Relaxed surfaces of In4Te3 (Pnnm)

Miller indices refer to the conventional cell with roughly a = 12.8 Å, b = 15.6 Å, c = 4.4 Å. A slab's termination, or an adsorbate's site, needn't be the most stable one. Unless it was free, the lattice is the bulk crystal's, which may come from another functional.

A (010) slab with O added as an adsorbate (32 In, 1 O and 24 Te atoms), relaxed in r2SCAN+rVV10 with the first 48 atoms held:
57
Lattice="8.9087 0 0 0 12.8379 0 0 0 32.4399" pbc="T T F"
Te 2.227 1.781 5.989
Te 6.682 1.781 5.989
In 2.227 4.843 6.241
In 6.682 4.843 6.241
In 0 1.829 7.744
In 4.454 1.829 7.744
Te 0 4.631 8.631
Te 4.454 4.631 8.631
In 0 0.454 10.159
In 4.454 0.454 10.159
Te 0 8.351 10.416
Te 4.454 8.351 10.416
In 2.227 4.577 10.573
In 6.682 4.577 10.573
Te 2.227 1.877 11.484
Te 6.682 1.877 11.484
In 0 10.886 11.633
In 4.454 10.886 11.633
In 2.227 7.093 11.832
In 6.682 7.093 11.832
Te 2.227 11.079 13.492
Te 6.682 11.079 13.492
Te 0 4.569 13.808
Te 4.454 4.569 13.808
In 0 1.42 13.929
In 4.454 1.42 13.929
In 2.227 8.269 14.355
In 6.682 8.269 14.355
In 2.227 4.569 15.585
In 6.682 4.569 15.585
In 0 11.417 16.011
In 4.454 11.417 16.011
Te 0 8.269 16.132
Te 4.454 8.269 16.132
Te 2.227 1.759 16.448
Te 6.682 1.759 16.448
In 2.227 5.745 18.108
In 6.682 5.745 18.108
In 0 1.952 18.307
In 4.454 1.952 18.307
Te 2.227 10.961 18.456
Te 6.682 10.961 18.456
In 2.227 8.26 19.367
In 6.682 8.26 19.367
Te 0 4.487 19.524
Te 4.454 4.487 19.524
In 0 12.384 19.781
In 4.454 12.384 19.781
Te 4.455 8.219 21.257
Te -0.001 8.267 21.302
O 0.034 12.35 21.742
In 4.442 10.974 22.282
In 0.004 10.713 22.871
In 2.29 7.52 23.575
In 6.619 7.54 23.579
Te 2.404 10.531 24.271
Te 6.503 10.553 24.255

A (010) slab with O added as an adsorbate (32 In, 1 O and 24 Te atoms), relaxed in r2SCAN+rVV10 with the first 48 atoms held:
57
Lattice="8.9087 0 0 0 12.8379 0 0 0 32.4399" pbc="T T F"
Te 2.227 1.781 5.989
Te 6.682 1.781 5.989
In 2.227 4.843 6.241
In 6.682 4.843 6.241
In 0 1.829 7.744
In 4.454 1.829 7.744
Te 0 4.631 8.631
Te 4.454 4.631 8.631
In 0 0.454 10.159
In 4.454 0.454 10.159
Te 0 8.351 10.416
Te 4.454 8.351 10.416
In 2.227 4.577 10.573
In 6.682 4.577 10.573
Te 2.227 1.877 11.484
Te 6.682 1.877 11.484
In 0 10.886 11.633
In 4.454 10.886 11.633
In 2.227 7.093 11.832
In 6.682 7.093 11.832
Te 2.227 11.079 13.492
Te 6.682 11.079 13.492
Te 0 4.569 13.808
Te 4.454 4.569 13.808
In 0 1.42 13.929
In 4.454 1.42 13.929
In 2.227 8.269 14.355
In 6.682 8.269 14.355
In 2.227 4.569 15.585
In 6.682 4.569 15.585
In 0 11.417 16.011
In 4.454 11.417 16.011
Te 0 8.269 16.132
Te 4.454 8.269 16.132
Te 2.227 1.759 16.448
Te 6.682 1.759 16.448
In 2.227 5.745 18.108
In 6.682 5.745 18.108
In 0 1.952 18.307
In 4.454 1.952 18.307
Te 2.227 10.961 18.456
Te 6.682 10.961 18.456
In 2.227 8.26 19.367
In 6.682 8.26 19.367
Te 0 4.487 19.524
Te 4.454 4.487 19.524
In 0 12.384 19.781
In 4.454 12.384 19.781
Te 4.387 8.496 21.208
Te 8.886 8.021 21.302
O 0.931 11.724 21.51
In 3.069 11.327 21.917
In 8.798 10.429 22.782
Te 6.463 11.599 23.476
In 2.607 7.294 23.562
In 5.302 9.037 24.251
Te 2.243 10.382 24.426

A (010) slab with O added as an adsorbate (32 In, 1 O and 24 Te atoms), relaxed in r2SCAN+rVV10 with the first 48 atoms held:
57
Lattice="8.9087 0 0 0 12.8379 0 0 0 32.4399" pbc="T T F"
Te 2.227 1.781 5.989
Te 6.682 1.781 5.989
In 2.227 4.843 6.241
In 6.682 4.843 6.241
In 0 1.829 7.744
In 4.454 1.829 7.744
Te 0 4.631 8.631
Te 4.454 4.631 8.631
In 0 0.454 10.159
In 4.454 0.454 10.159
Te 0 8.351 10.416
Te 4.454 8.351 10.416
In 2.227 4.577 10.573
In 6.682 4.577 10.573
Te 2.227 1.877 11.484
Te 6.682 1.877 11.484
In 0 10.886 11.633
In 4.454 10.886 11.633
In 2.227 7.093 11.832
In 6.682 7.093 11.832
Te 2.227 11.079 13.492
Te 6.682 11.079 13.492
Te 0 4.569 13.808
Te 4.454 4.569 13.808
In 0 1.42 13.929
In 4.454 1.42 13.929
In 2.227 8.269 14.355
In 6.682 8.269 14.355
In 2.227 4.569 15.585
In 6.682 4.569 15.585
In 0 11.417 16.011
In 4.454 11.417 16.011
Te 0 8.269 16.132
Te 4.454 8.269 16.132
Te 2.227 1.759 16.448
Te 6.682 1.759 16.448
In 2.227 5.745 18.108
In 6.682 5.745 18.108
In 0 1.952 18.307
In 4.454 1.952 18.307
Te 2.227 10.961 18.456
Te 6.682 10.961 18.456
In 2.227 8.26 19.367
In 6.682 8.26 19.367
Te 0 4.487 19.524
Te 4.454 4.487 19.524
In 0 12.384 19.781
In 4.454 12.384 19.781
Te 0.002 7.71 21.18
Te 4.45 8.312 21.359
In 4.452 11.119 22.226
In 0.006 11.34 22.365
O 0.013 9.146 22.607
In 1.979 8.474 23.891
In 6.943 8.465 23.883
Te 2.297 11.52 24.016
Te 6.616 11.51 24.009

A (010) slab with S added as an adsorbate (32 In, 1 S and 24 Te atoms), relaxed in r2SCAN+rVV10 with the first 48 atoms held:
57
Lattice="8.9087 0 0 0 12.8379 0 0 0 32.4399" pbc="T T F"
Te 2.227 1.781 5.989
Te 6.682 1.781 5.989
In 2.227 4.843 6.241
In 6.682 4.843 6.241
In 0 1.829 7.744
In 4.454 1.829 7.744
Te 0 4.631 8.631
Te 4.454 4.631 8.631
In 0 0.454 10.159
In 4.454 0.454 10.159
Te 0 8.351 10.416
Te 4.454 8.351 10.416
In 2.227 4.577 10.573
In 6.682 4.577 10.573
Te 2.227 1.877 11.484
Te 6.682 1.877 11.484
In 0 10.886 11.633
In 4.454 10.886 11.633
In 2.227 7.093 11.832
In 6.682 7.093 11.832
Te 2.227 11.079 13.492
Te 6.682 11.079 13.492
Te 0 4.569 13.808
Te 4.454 4.569 13.808
In 0 1.42 13.929
In 4.454 1.42 13.929
In 2.227 8.269 14.355
In 6.682 8.269 14.355
In 2.227 4.569 15.585
In 6.682 4.569 15.585
In 0 11.417 16.011
In 4.454 11.417 16.011
Te 0 8.269 16.132
Te 4.454 8.269 16.132
Te 2.227 1.759 16.448
Te 6.682 1.759 16.448
In 2.227 5.745 18.108
In 6.682 5.745 18.108
In 0 1.952 18.307
In 4.454 1.952 18.307
Te 2.227 10.961 18.456
Te 6.682 10.961 18.456
In 2.227 8.26 19.367
In 6.682 8.26 19.367
Te 0 4.487 19.524
Te 4.454 4.487 19.524
In 0 12.384 19.781
In 4.454 12.384 19.781
Te 4.454 8.178 21.239
Te 0 8.392 21.279
S 8.896 0.11 22.089
In 4.453 10.919 22.288
In 8.905 10.719 23.016
In 2.253 7.361 23.486
In 6.656 7.356 23.485
Te 2.441 10.331 24.295
Te 6.463 10.324 24.296

A (010) slab with S added as an adsorbate (32 In, 1 S and 24 Te atoms), relaxed in r2SCAN+rVV10 with the first 48 atoms held:
57
Lattice="8.9087 0 0 0 12.8379 0 0 0 32.4399" pbc="T T F"
Te 2.227 1.781 5.989
Te 6.682 1.781 5.989
In 2.227 4.843 6.241
In 6.682 4.843 6.241
In 0 1.829 7.744
In 4.454 1.829 7.744
Te 0 4.631 8.631
Te 4.454 4.631 8.631
In 0 0.454 10.159
In 4.454 0.454 10.159
Te 0 8.351 10.416
Te 4.454 8.351 10.416
In 2.227 4.577 10.573
In 6.682 4.577 10.573
Te 2.227 1.877 11.484
Te 6.682 1.877 11.484
In 0 10.886 11.633
In 4.454 10.886 11.633
In 2.227 7.093 11.832
In 6.682 7.093 11.832
Te 2.227 11.079 13.492
Te 6.682 11.079 13.492
Te 0 4.569 13.808
Te 4.454 4.569 13.808
In 0 1.42 13.929
In 4.454 1.42 13.929
In 2.227 8.269 14.355
In 6.682 8.269 14.355
In 2.227 4.569 15.585
In 6.682 4.569 15.585
In 0 11.417 16.011
In 4.454 11.417 16.011
Te 0 8.269 16.132
Te 4.454 8.269 16.132
Te 2.227 1.759 16.448
Te 6.682 1.759 16.448
In 2.227 5.745 18.108
In 6.682 5.745 18.108
In 0 1.952 18.307
In 4.454 1.952 18.307
Te 2.227 10.961 18.456
Te 6.682 10.961 18.456
In 2.227 8.26 19.367
In 6.682 8.26 19.367
Te 0 4.487 19.524
Te 4.454 4.487 19.524
In 0 12.384 19.781
In 4.454 12.384 19.781
Te 4.431 8.176 21.307
Te 8.902 8.284 21.26
In 4.579 10.88 22.179
In 8.864 11.036 22.175
In 2.195 6.657 23.015
Te 2.232 11.004 23.926
Te 6.757 10.939 24.019
In 7.89 8.038 24.39
S 1.754 8.768 24.696

A (010) slab with S added as an adsorbate (32 In, 1 S and 24 Te atoms), relaxed in r2SCAN+rVV10 with the first 48 atoms held:
57
Lattice="8.9087 0 0 0 12.8379 0 0 0 32.4399" pbc="T T F"
Te 2.227 1.781 5.989
Te 6.682 1.781 5.989
In 2.227 4.843 6.241
In 6.682 4.843 6.241
In 0 1.829 7.744
In 4.454 1.829 7.744
Te 0 4.631 8.631
Te 4.454 4.631 8.631
In 0 0.454 10.159
In 4.454 0.454 10.159
Te 0 8.351 10.416
Te 4.454 8.351 10.416
In 2.227 4.577 10.573
In 6.682 4.577 10.573
Te 2.227 1.877 11.484
Te 6.682 1.877 11.484
In 0 10.886 11.633
In 4.454 10.886 11.633
In 2.227 7.093 11.832
In 6.682 7.093 11.832
Te 2.227 11.079 13.492
Te 6.682 11.079 13.492
Te 0 4.569 13.808
Te 4.454 4.569 13.808
In 0 1.42 13.929
In 4.454 1.42 13.929
In 2.227 8.269 14.355
In 6.682 8.269 14.355
In 2.227 4.569 15.585
In 6.682 4.569 15.585
In 0 11.417 16.011
In 4.454 11.417 16.011
Te 0 8.269 16.132
Te 4.454 8.269 16.132
Te 2.227 1.759 16.448
Te 6.682 1.759 16.448
In 2.227 5.745 18.108
In 6.682 5.745 18.108
In 0 1.952 18.307
In 4.454 1.952 18.307
Te 2.227 10.961 18.456
Te 6.682 10.961 18.456
In 2.227 8.26 19.367
In 6.682 8.26 19.367
Te 0 4.487 19.524
Te 4.454 4.487 19.524
In 0 12.384 19.781
In 4.454 12.384 19.781
Te 0.001 8.725 21.178
Te 4.455 8.195 21.317
In 4.46 10.974 22.193
In 0.001 11.42 22.395
S 8.906 7.204 23.012
Te 2.253 11.007 23.997
Te 6.661 11.013 24.003
In 2.472 7.878 24.212
In 6.435 7.887 24.206

A (010) slab with S added as an adsorbate (32 In, 1 S and 24 Te atoms), relaxed in r2SCAN+rVV10 with the first 48 atoms held:
57
Lattice="8.9087 0 0 0 12.8379 0 0 0 32.4399" pbc="T T F"
Te 2.227 1.781 5.989
Te 6.682 1.781 5.989
In 2.227 4.843 6.241
In 6.682 4.843 6.241
In 0 1.829 7.744
In 4.454 1.829 7.744
Te 0 4.631 8.631
Te 4.454 4.631 8.631
In 0 0.454 10.159
In 4.454 0.454 10.159
Te 0 8.351 10.416
Te 4.454 8.351 10.416
In 2.227 4.577 10.573
In 6.682 4.577 10.573
Te 2.227 1.877 11.484
Te 6.682 1.877 11.484
In 0 10.886 11.633
In 4.454 10.886 11.633
In 2.227 7.093 11.832
In 6.682 7.093 11.832
Te 2.227 11.079 13.492
Te 6.682 11.079 13.492
Te 0 4.569 13.808
Te 4.454 4.569 13.808
In 0 1.42 13.929
In 4.454 1.42 13.929
In 2.227 8.269 14.355
In 6.682 8.269 14.355
In 2.227 4.569 15.585
In 6.682 4.569 15.585
In 0 11.417 16.011
In 4.454 11.417 16.011
Te 0 8.269 16.132
Te 4.454 8.269 16.132
Te 2.227 1.759 16.448
Te 6.682 1.759 16.448
In 2.227 5.745 18.108
In 6.682 5.745 18.108
In 0 1.952 18.307
In 4.454 1.952 18.307
Te 2.227 10.961 18.456
Te 6.682 10.961 18.456
In 2.227 8.26 19.367
In 6.682 8.26 19.367
Te 0 4.487 19.524
Te 4.454 4.487 19.524
In 0 12.384 19.781
In 4.454 12.384 19.781
Te 4.463 8.336 21.25
Te 0.029 8.25 21.309
In 8.751 11.037 22.216
In 4.607 11.109 22.258
In 4.955 5.589 23.053
In 2.21 8.151 23.305
Te 2.211 10.835 23.94
Te 6.688 11.104 24.051
S 2.629 6.048 24.187

A (010) slab (32 In and 24 Te atoms), relaxed in r2SCAN+rVV10 with the first 48 atoms held:
56
Lattice="8.9087 0 0 0 12.8379 0 0 0 32.4399" pbc="T T F"
Te 2.227 1.781 5.989
Te 6.682 1.781 5.989
In 2.227 4.843 6.241
In 6.682 4.843 6.241
In 0 1.829 7.744
In 4.454 1.829 7.744
Te 0 4.631 8.631
Te 4.454 4.631 8.631
In 0 0.454 10.159
In 4.454 0.454 10.159
Te 0 8.351 10.416
Te 4.454 8.351 10.416
In 2.227 4.577 10.573
In 6.682 4.577 10.573
Te 2.227 1.877 11.484
Te 6.682 1.877 11.484
In 0 10.886 11.633
In 4.454 10.886 11.633
In 2.227 7.093 11.832
In 6.682 7.093 11.832
Te 2.227 11.079 13.492
Te 6.682 11.079 13.492
Te 0 4.569 13.808
Te 4.454 4.569 13.808
In 0 1.42 13.929
In 4.454 1.42 13.929
In 2.227 8.269 14.355
In 6.682 8.269 14.355
In 2.227 4.569 15.585
In 6.682 4.569 15.585
In 0 11.417 16.011
In 4.454 11.417 16.011
Te 0 8.269 16.132
Te 4.454 8.269 16.132
Te 2.227 1.759 16.448
Te 6.682 1.759 16.448
In 2.227 5.745 18.108
In 6.682 5.745 18.108
In 0 1.952 18.307
In 4.454 1.952 18.307
Te 2.227 10.961 18.456
Te 6.682 10.961 18.456
In 2.227 8.26 19.367
In 6.682 8.26 19.367
Te 0 4.487 19.524
Te 4.454 4.487 19.524
In 0 12.384 19.781
In 4.454 12.384 19.781
Te 0 8.206 21.307
Te 4.454 8.208 21.307
In 0 11.005 22.193
In 4.455 11.008 22.192
In 2.226 7.989 23.692
In 6.683 7.987 23.691
Te 2.227 11.047 23.946
Te 6.681 11.045 23.947
